Relaxed crystal structures

KLaSn2O6 (I-42m), relaxed in r2SCAN+rVV10:
{"group": "I-42m", "cell": {"a": 5.648, "c": 8.227}, "sites": [["K", "2a", 0, 0, 0], ["La", "2b", 0, 0, 0.5], ["Sn", "4d", 0, 0.5, 0.25], ["O", "4c", 0, 0.5, 0], ["O", "8i", 0.1954, 0.1954, 0.2685]]}

KAcSn2O6 (I-42m), relaxed in r2SCAN+rVV10:
{"group": "I-42m", "cell": {"a": 5.712, "c": 8.237}, "sites": [["K", "2a", 0, 0, 0], ["Ac", "2b", 0, 0, 0.5], ["Sn", "4d", 0, 0.5, 0.25], ["O", "4c", 0, 0.5, 0], ["O", "8i", 0.2086, 0.2086, 0.261]]}

KLaTi2O6 (I-42m), relaxed in r2SCAN+rVV10:
{"group": "I-42m", "cell": {"a": 5.48, "c": 7.845}, "sites": [["K", "2a", 0, 0, 0], ["La", "2b", 0, 0, 0.5], ["Ti", "4d", 0, 0.5, 0.25], ["O", "4c", 0, 0.5, 0], ["O", "8i", 0.2183, 0.2183, 0.2615]]}

KAg2PO4 (I-42m), relaxed in r2SCAN+rVV10:
{"group": "I-42m", "cell": {"a": 5.783, "c": 6.732}, "sites": [["K", "2a", 0, 0, 0], ["P", "2b", 0, 0, 0.5], ["Ag", "4d", 0, 0.5, 0.25], ["O", "8i", 0.1564, 0.1564, 0.3697]]}

KAg2PSe4 (I-42m), relaxed in r2SCAN+rVV10:
{"group": "I-42m", "cell": {"a": 6.965, "c": 8.359}, "sites": [["K", "2a", 0, 0, 0], ["P", "2b", 0, 0, 0.5], ["Ag", "4d", 0, 0.5, 0.25], ["Se", "8i", 0.1873, 0.1873, 0.3527]]}

KNaSb2O6 (I-42m), relaxed in r2SCAN+rVV10:
{"group": "I-42m", "cell": {"a": 5.487, "c": 7.917}, "sites": [["K", "2a", 0, 0, 0], ["Na", "2b", 0, 0, 0.5], ["Sb", "4d", 0, 0.5, 0.25], ["O", "4c", 0, 0.5, 0], ["O", "8i", 0.2048, 0.2048, 0.2626]]}

KAcSn2O6 (P4/mmm), relaxed in r2SCAN+rVV10:
{"group": "P4/mmm", "cell": {"a": 4.067, "c": 8.203}, "sites": [["Ac", "1a", 0, 0, 0], ["K", "1b", 0, 0, 0.5], ["Sn", "2h", 0.5, 0.5, 0.2572], ["O", "1c", 0.5, 0.5, 0], ["O", "1d", 0.5, 0.5, 0.5], ["O", "4i", 0, 0.5, 0.225]]}

KAcSn2O6 (P4/mmm), relaxed in r2SCAN+rVV10:
{"group": "P4/mmm", "cell": {"a": 5.773, "c": 4.068}, "sites": [["K", "1a", 0, 0, 0], ["Ac", "1c", 0.5, 0.5, 0], ["Sn", "2e", 0, 0.5, 0.5], ["O", "2f", 0, 0.5, 0], ["O", "4k", 0.2672, 0.2672, 0.5]]}
